Relaxed structures from a DFT study of a single Cu adatom at a close-packed step of fcc Co(100)

They can include metastable forms and reference structures, such as a clean host or a free molecule. Learned potentials proposed many of the starting structures, and made any amorphous part.

A clean slab (Co80, net moment 150 μB), relaxed in r2SCAN+rVV10 with the first 40 atoms held:
80
Lattice="9.9088 0 0 1.2386 11.2842 0 0 0 22.8" pbc="T T F"
Co 1.239 7.478 2
Co 3.716 7.478 2
Co 6.193 7.478 2
Co 8.67 7.478 2
Co 1.239 9.925 2.385
Co 3.716 9.925 2.385
Co 6.193 9.925 2.385
Co 8.67 9.925 2.385
Co 2.477 1.088 2.769
Co 4.954 1.088 2.769
Co 7.432 1.088 2.769
Co 9.909 1.088 2.769
Co 2.477 3.535 3.154
Co 4.954 3.535 3.154
Co 7.432 3.535 3.154
Co 9.909 3.535 3.154
Co 2.477 5.982 3.538
Co 4.954 5.982 3.538
Co 7.432 5.982 3.538
Co 9.909 5.982 3.538
Co 2.477 8.429 3.923
Co 4.954 8.429 3.923
Co 7.432 8.429 3.923
Co 9.909 8.429 3.923
Co 2.477 10.876 4.307
Co 4.954 10.876 4.307
Co 7.432 10.876 4.307
Co 9.909 10.876 4.307
Co 1.239 2.039 4.692
Co 3.716 2.039 4.692
Co 6.193 2.039 4.692
Co 8.67 2.039 4.692
Co 1.239 4.487 5.076
Co 3.716 4.487 5.076
Co 6.193 4.487 5.076
Co 8.67 4.487 5.076
Co 1.239 6.934 5.461
Co 3.716 6.934 5.461
Co 6.193 6.934 5.461
Co 8.67 6.934 5.461
Co 1.238 9.39 5.865
Co 3.715 9.39 5.865
Co 6.192 9.39 5.865
Co 8.67 9.39 5.865
Co 2.478 0.544 6.229
Co 4.955 0.544 6.229
Co 7.432 0.544 6.229
Co 9.909 0.544 6.229
Co 2.477 2.987 6.622
Co 4.955 2.987 6.622
Co 7.432 2.987 6.622
Co 9.909 2.987 6.622
Co 2.477 5.431 6.996
Co 4.954 5.431 6.996
Co 7.431 5.431 6.996
Co 9.908 5.431 6.996
Co 2.476 7.871 7.389
Co 4.954 7.871 7.389
Co 7.431 7.871 7.389
Co 9.908 7.871 7.389
Co 2.477 10.362 7.802
Co 4.954 10.362 7.802
Co 7.431 10.362 7.802
Co 9.909 10.362 7.802
Co 1.239 1.492 8.114
Co 3.716 1.492 8.114
Co 6.193 1.492 8.114
Co 8.67 1.492 8.114
Co 1.238 3.946 8.503
Co 3.715 3.946 8.503
Co 6.193 3.946 8.503
Co 8.67 3.946 8.503
Co 1.237 6.394 8.875
Co 3.714 6.394 8.875
Co 6.192 6.394 8.875
Co 8.669 6.394 8.875
Co 1.238 8.836 9.182
Co 3.716 8.836 9.182
Co 6.193 8.836 9.182
Co 8.67 8.836 9.182

A clean slab (Co80, net moment 142.5 μB), relaxed in RPBE with the first 40 atoms held:
80
Lattice="10.0595 0 0 1.2574 11.4558 0 0 0 23.1468" pbc="T T F"
Co 1.257 7.591 2.03
Co 3.772 7.591 2.03
Co 6.287 7.591 2.03
Co 8.802 7.591 2.03
Co 1.257 10.076 2.421
Co 3.772 10.076 2.421
Co 6.287 10.076 2.421
Co 8.802 10.076 2.421
Co 2.515 1.104 2.811
Co 5.03 1.104 2.811
Co 7.545 1.104 2.811
Co 10.059 1.104 2.811
Co 2.515 3.589 3.202
Co 5.03 3.589 3.202
Co 7.545 3.589 3.202
Co 10.059 3.589 3.202
Co 2.515 6.073 3.592
Co 5.03 6.073 3.592
Co 7.545 6.073 3.592
Co 10.059 6.073 3.592
Co 2.515 8.557 3.982
Co 5.03 8.557 3.982
Co 7.545 8.557 3.982
Co 10.06 8.557 3.982
Co 2.515 11.042 4.373
Co 5.03 11.042 4.373
Co 7.545 11.042 4.373
Co 10.059 11.042 4.373
Co 1.257 2.07 4.763
Co 3.772 2.07 4.763
Co 6.287 2.07 4.763
Co 8.802 2.07 4.763
Co 1.257 4.555 5.154
Co 3.772 4.555 5.154
Co 6.287 4.555 5.154
Co 8.802 4.555 5.154
Co 1.257 7.039 5.544
Co 3.772 7.039 5.544
Co 6.287 7.039 5.544
Co 8.802 7.039 5.544
Co 1.258 9.535 5.96
Co 3.773 9.535 5.96
Co 6.288 9.535 5.96
Co 8.803 9.535 5.96
Co 2.516 0.545 6.341
Co 5.031 0.545 6.341
Co 7.546 0.545 6.341
Co 10.061 0.545 6.341
Co 2.516 3.026 6.747
Co 5.031 3.026 6.747
Co 7.546 3.026 6.747
Co 10.061 3.026 6.747
Co 2.516 5.511 7.117
Co 5.031 5.511 7.117
Co 7.545 5.511 7.117
Co 10.06 5.511 7.117
Co 2.517 7.994 7.518
Co 5.032 7.994 7.518
Co 7.547 7.994 7.518
Co 10.062 7.994 7.518
Co 2.516 10.501 7.924
Co 5.031 10.501 7.924
Co 7.546 10.501 7.924
Co 10.061 10.501 7.924
Co 1.26 1.511 8.222
Co 3.774 1.511 8.222
Co 6.289 1.511 8.222
Co 8.804 1.511 8.222
Co 1.258 4.011 8.624
Co 3.773 4.011 8.624
Co 6.288 4.011 8.624
Co 8.803 4.011 8.624
Co 1.259 6.493 9.003
Co 3.774 6.493 9.003
Co 6.289 6.493 9.003
Co 8.804 6.493 9.003
Co 1.26 8.945 9.345
Co 3.774 8.945 9.345
Co 6.289 8.945 9.345
Co 8.804 8.945 9.345
